Relaxed surfaces of BeGeAsP (Cc)

Miller indices refer to the conventional cell with roughly a = 7.5 Å, b = 7.5 Å, c = 6.5 Å, beta = 125.1°. A slab's termination, or an adsorbate's site, needn't be the most stable one. Unless it was free, the lattice is the bulk crystal's, which may come from another functional.

A (010) slab (6 As, 6 Be, 6 Ge and 6 P atoms), relaxed in r2SCAN:
24
Lattice="6.4908 0 0 -2.1796 6.1187 0 0 0 23.4725" pbc="T T F"
As 5.433 0.71 6.838
P 1.207 3.94 6.893
Ge -0.738 3.021 7.422
Be 1.249 5.969 7.505
P 2.185 0.937 8.837
Be 2.048 3.107 8.771
Ge -0.003 0.108 8.944
As 4.179 3.813 9.027
As 0.983 3.826 10.666
Ge 3.239 0.132 10.78
P 5.439 0.921 10.889
Be 5.342 3.091 10.88
Be 6.432 0.031 12.592
P 4.35 3.98 12.584
Ge 2.149 3.192 12.693
As 2.072 0.766 12.807
As 5.269 0.754 14.445
Ge -1.093 3.168 14.529
P 1.095 3.996 14.635
Be 3.138 0.047 14.701
Be 2.339 2.91 15.968
Ge -1.828 6.08 16.05
P 2.297 0.881 16.579
As 4.343 3.769 16.634

A (010) slab (6 As, 6 Be, 6 Ge and 6 P atoms), relaxed in r2SCAN:
24
Lattice="6.4908 0 0 -2.1796 6.1187 0 0 0 23.444" pbc="T T F"
As 4.373 3.752 6.796
P 2.243 0.867 6.926
Be 2.427 2.938 7.455
Ge -1.945 5.972 7.456
As 0.966 3.814 8.835
Ge 3.261 0.108 8.874
Be 5.299 3.158 8.879
P 5.419 0.977 8.978
Be 6.448 0.055 10.716
P 4.331 3.992 10.651
As 2.087 0.759 10.91
Ge 2.143 3.184 10.866
As 5.333 0.759 12.534
Ge -1.103 3.184 12.578
Be 3.202 0.055 12.728
P 1.085 3.992 12.793
P 2.174 0.977 14.466
Ge 0.015 0.108 14.57
Be 2.054 3.158 14.565
As 4.212 3.814 14.609
Be -0.819 2.938 15.989
Ge 1.3 5.972 15.988
P 5.488 0.867 16.518
As 1.128 3.752 16.648

A (20-1) slab (6 As, 6 Be, 6 Ge and 6 P atoms), relaxed in r2SCAN with the first 8 atoms held:
24
Lattice="6.4931 0 0 -2.1787 6.1167 0 0 0 23.4589" pbc="T T F"
P 2.652 1.45 10.692
Ge 4.846 2.26 10.741
Be 0.569 5.402 10.841
As -1.569 4.674 10.895
Ge 1.645 2.322 12.612
P 1.672 4.661 12.564
Be 3.743 5.296 12.713
As 5.89 1.438 12.766
As 2.639 1.74 6.813
P 4.76 4.582 6.912
Ge 0.26 5.627 7.4
Be 4.626 2.498 7.481
P -0.476 1.606 8.816
Be 1.624 2.185 8.895
Ge 3.782 5.388 8.857
As 1.566 4.453 9.013
P 4.835 4.454 14.459
Ge 0.515 5.313 14.503
As 2.787 1.611 14.63
Be 4.931 2.285 14.659
Be 1.286 2.414 15.998
Ge 3.561 5.616 15.977
P 5.907 1.64 16.551
As 1.477 4.575 16.613

A (10-1) slab (8 As, 8 Be, 8 Ge and 8 P atoms), relaxed in r2SCAN with the first 16 atoms held:
32
Lattice="6.4953 0 0 0 7.4852 0 0 0 23.9623" pbc="T T F"
Ge 5.347 4.639 10.007
Ge 2.099 6.588 10.007
Be 5.405 1 10.089
Be 2.157 2.743 10.089
P 0.988 1.029 10.731
P 4.235 2.713 10.731
As 1.103 4.57 10.898
As 4.351 6.658 10.898
Ge 1.01 0.897 13.064
Ge 4.258 2.846 13.064
Be 1.068 4.742 13.146
Be 4.316 6.485 13.146
P 3.146 4.772 13.789
P 6.394 6.456 13.789
As 3.262 0.828 13.955
As 0.014 2.915 13.955
Ge 3.212 0.898 6.694
Ge 6.46 2.845 6.694
Be 3.237 4.708 7.487
Be 6.485 6.52 7.487
P 5.354 4.728 7.669
P 2.106 6.499 7.669
As 5.405 0.907 7.795
As 2.157 2.836 7.795
Ge 3.189 4.663 16.146
Ge 6.436 6.565 16.146
Be 3.218 0.92 16.306
Be 6.466 2.822 16.306
P 5.301 1.064 16.509
P 2.053 2.678 16.509
As 5.383 4.624 17.158
As 2.136 6.604 17.158

A (22-3) slab (12 As, 12 Be, 12 Ge and 12 P atoms), relaxed in r2SCAN with the first 16 atoms held:
48
Lattice="5.2928 0 0 0.0053 14.9929 0 0 0 23.4691" pbc="T T F"
Ge 3.261 1.322 10.749
P 4.593 14.39 10.696
As 4.743 3.238 10.792
Ge 3.208 5.109 10.787
P 4.46 10.735 10.79
Be 3.354 12.604 10.786
As 4.591 7.094 10.9
Be 3.262 8.92 10.85
P 1.944 8.763 12.569
Ge 0.617 10.688 12.622
Be 0.613 3.293 12.723
P 1.81 5.108 12.663
Be 0.705 6.977 12.659
As 2.099 12.604 12.665
Ge 0.564 14.475 12.661
As 1.942 1.467 12.773
As 4.743 3.395 6.844
As 4.817 14.504 6.829
P 4.583 6.979 6.906
P 4.697 10.649 6.874
Ge 3.59 1.489 7.441
Be 3.655 8.813 7.383
Ge 3.591 12.561 7.434
Be 3.572 5.206 7.473
P 1.919 5.011 8.818
Ge 0.55 6.927 8.795
P 1.797 1.384 8.905
Be 0.663 3.248 8.854
As 2.088 8.812 8.91
Ge 0.572 10.673 8.909
Be 0.613 14.565 8.948
As 1.879 12.72 9.049
P 4.527 3.127 14.419
Ge 3.261 5.108 14.514
As 4.723 7.016 14.537
P 4.443 14.464 14.549
Be 3.339 1.33 14.562
Ge 3.147 8.873 14.615
Be 3.225 12.659 14.643
As 4.566 10.847 14.661
Ge 0.885 3.227 15.982
Be 1.008 10.683 16.037
Ge 0.975 14.292 15.969
Be 0.963 7.08 16.081
P 2.081 12.476 16.545
As 2.128 1.305 16.621
P 1.955 8.866 16.551
As 2.065 5.18 16.662

A (021) slab (8 As, 8 Be, 8 Ge and 8 P atoms), relaxed in r2SCAN with the first 16 atoms held:
32
Lattice="6.4931 0 0 -0.0046 7.485 0 0 0 23.9797" pbc="T T F"
Be 4.91 3.744 10.008
Ge 1.648 5.716 10.029
Ge 4.853 0.102 10.093
Be 1.591 1.873 10.113
P 6.013 2.021 10.749
As 2.772 3.69 10.737
P 2.659 0.15 10.902
As 5.893 5.561 10.913
Be 2.755 0 13.067
Ge 5.986 1.972 13.087
Ge 2.693 3.843 13.151
Be 5.924 5.614 13.172
P 3.853 5.763 13.808
As 0.612 7.431 13.795
As 3.738 1.817 13.971
P 0.5 3.891 13.961
Ge 0.472 3.931 6.607
Ge 3.792 2.082 6.892
Be 0.622 0.099 7.478
Be 3.746 5.646 7.515
As 4.913 0.034 7.643
P 1.642 5.756 7.692
As 1.56 2.02 7.803
P 4.895 3.916 7.84
Be 0.395 3.332 16.035
Ge 3.53 5.295 16.091
As 4.594 3.007 16.198
Ge 0.261 7.141 16.307
P 1.395 1.585 16.723
Be 3.439 1.204 16.792
As 1.332 5.141 17.129
P 4.626 6.989 17.235

A (31-1) slab (10 As, 10 Be, 10 Ge and 10 P atoms), relaxed in r2SCAN with the first 16 atoms held:
40
Lattice="6.4931 0 0 0.0191 9.9075 0 0 0 25.3276" pbc="T T F"
Be 2.755 4.908 10.477
As 0.617 5.562 10.802
Ge 1.652 1.427 10.969
As 5.897 2.188 11.446
Ge 0.538 7.856 11.571
P 4.838 8.624 11.832
Be 5.929 4.299 12.249
P 3.858 4.944 12.352
Be 4.915 0.664 12.787
As 2.776 1.318 13.112
Ge 3.831 7.091 13.28
As 1.583 7.851 13.757
Ge 2.698 3.612 13.882
P 0.504 4.38 14.142
Be 1.595 0.055 14.56
P 6.017 0.7 14.662
Ge 2.857 7.226 6.942
P 0.517 7.186 7.141
P 5.907 3.562 7.604
As 4.778 9.774 8.195
Be 1.264 3.155 8.268
Be 0.271 8.885 8.424
Ge 6.004 5.715 8.627
As 3.711 6.366 9.084
Ge 4.957 2.044 9.161
P 2.79 2.936 9.602
Be 3.828 8.535 9.867
P 1.718 9.192 10.025
Be 0.639 6.315 15.154
As 4.992 6.961 15.472
Ge 6.01 2.804 15.669
As 3.7 3.635 16.126
Ge 4.999 9.279 16.192
P 2.813 0.117 16.444
Be 3.413 5.833 16.487
Be 2.398 2.065 17.008
P 1.521 6.275 17.251
Ge 1.495 8.489 17.424
As 0.413 2.309 17.927
As 6.186 9.851 18.303

A (221) slab (12 As, 12 Be, 12 Ge and 12 P atoms), relaxed in r2SCAN with the first 16 atoms held:
48
Lattice="5.2928 0 0 0.006 14.985 0 0 0 23.4718" pbc="T T F"
Ge 0.618 4.284 10.75
P 4.594 9.956 10.698
Be 0.705 0.501 10.787
P 4.46 6.116 10.792
Ge 0.564 7.992 10.788
As 4.749 13.607 10.791
As 4.592 2.26 10.899
Be 0.619 11.675 10.851
P 1.945 0.595 12.572
Ge 3.267 9.908 12.624
Be 3.262 2.314 12.725
As 2.099 4.246 12.665
Be 3.354 6.125 12.661
P 1.817 11.74 12.666
Ge 3.214 13.616 12.663
As 1.948 7.884 12.774
As 4.579 2.342 6.819
As 4.399 5.973 6.831
P 4.394 9.844 6.895
P 4.514 13.677 6.874
Ge 0.243 7.896 7.407
Be 0.313 0.481 7.45
Be 0.331 4.201 7.451
Ge 0.248 11.72 7.467
Ge 3.284 2.379 8.814
P 1.963 4.334 8.818
P 1.826 0.533 8.919
Be 3.299 6.039 8.924
As 2.118 7.97 8.9
Be 3.357 9.855 8.894
Ge 3.269 13.701 8.865
As 2.012 11.629 9.036
P 4.65 6.221 14.437
P 4.482 2.35 14.529
Ge 0.685 0.532 14.598
Ge 0.574 4.213 14.562
Be 0.625 7.947 14.621
As 4.773 9.877 14.552
Be 0.743 11.749 14.576
As 4.615 13.503 14.666
Be 3.004 2.332 16.017
Ge 2.945 6.19 15.954
Ge 2.871 10.02 16.006
Be 2.901 13.607 16.061
As 1.914 0.524 16.639
P 1.781 8.048 16.556
P 1.776 11.851 16.558
As 1.852 4.187 16.667

A (100) slab (8 As, 8 Be, 8 Ge and 8 P atoms), relaxed in r2SCAN with the first 16 atoms held:
32
Lattice="6.4908 0 0 0 7.4852 0 0 0 23.9643" pbc="T T F"
P 3.339 1.029 10.009
P 0.094 6.456 10.009
As 6.467 2.915 10.174
As 3.221 4.57 10.174
Ge 1.149 0.897 10.814
Ge 4.394 6.588 10.814
Be 4.337 2.743 10.896
Be 1.091 4.742 10.896
P 4.429 2.713 13.069
P 1.184 4.772 13.069
As 1.066 0.828 13.233
As 4.311 6.658 13.233
Ge 2.239 2.846 13.873
Ge 5.484 4.639 13.873
Be 5.427 1 13.955
Be 2.181 6.485 13.955
P 2.221 2.74 6.834
P 5.466 4.745 6.834
As 5.351 0.847 7.419
As 2.106 6.639 7.419
Ge 0.081 2.902 7.697
Ge 3.327 4.583 7.697
Be 3.19 1.067 7.776
Be 6.435 6.418 7.776
P 5.503 0.929 16.134
P 2.257 6.556 16.134
As 2.206 2.851 16.322
As 5.452 4.634 16.322
Be 0.018 2.718 16.486
Be 3.263 4.767 16.486
Ge 3.397 0.863 17.212
Ge 0.151 6.622 17.212

A (110) slab (12 As, 12 Be, 12 Ge and 12 P atoms), relaxed in r2SCAN with the first 22 atoms held:
48
Lattice="6.4908 0 0 -2.1796 9.6679 0 0 0 28.7796" pbc="T T F"
As 5.377 1.099 11.687
As 1.042 5.933 11.687
Be 3.247 0.775 12.355
Be -1.088 5.609 12.355
P 2.249 2.663 12.753
P 4.405 7.497 12.753
Ge 0.059 2.257 13.46
Ge 2.215 7.09 13.46
P 5.495 4.257 14.056
P 1.16 9.091 14.056
Ge 3.305 3.645 14.595
Ge -1.031 8.479 14.595
As -0.024 0.779 15.377
As 2.131 5.612 15.377
Be 4.337 0.189 15.827
Be 0.002 5.023 15.827
As 3.221 2.06 16.425
As -1.114 6.894 16.425
Be 1.091 1.737 17.092
Be 3.247 6.571 17.092
P 0.094 3.624 17.491
P 2.249 8.458 17.491
As 3.414 4.521 7.102
P 4.165 2.391 7.861
P 0.153 6.549 7.91
Be 1.389 4.827 8.01
Ge 4.477 6.065 8.733
Ge 2.404 1.552 9.073
P 3.399 8.113 9.146
P 1.01 3.297 9.374
Ge 1.267 7.442 9.74
Ge 5.321 2.754 9.936
As -0.003 9.391 10.58
As 4.262 4.719 10.731
Be 4.282 8.84 10.998
Be 2.166 4.088 11.141
Ge 4.41 3.175 18.228
Ge 0.099 8.044 18.208
P 1.135 0.345 18.752
P 3.257 5.2 18.823
Ge 1.024 4.654 19.42
Ge 3.421 8.981 19.448
Be 4.312 6.681 19.884
As 4.339 1.443 20.13
Be 2.091 1.524 20.219
As -0.001 6.742 20.253
Be -0.504 2.421 21.018
As 1.352 3.253 21.411
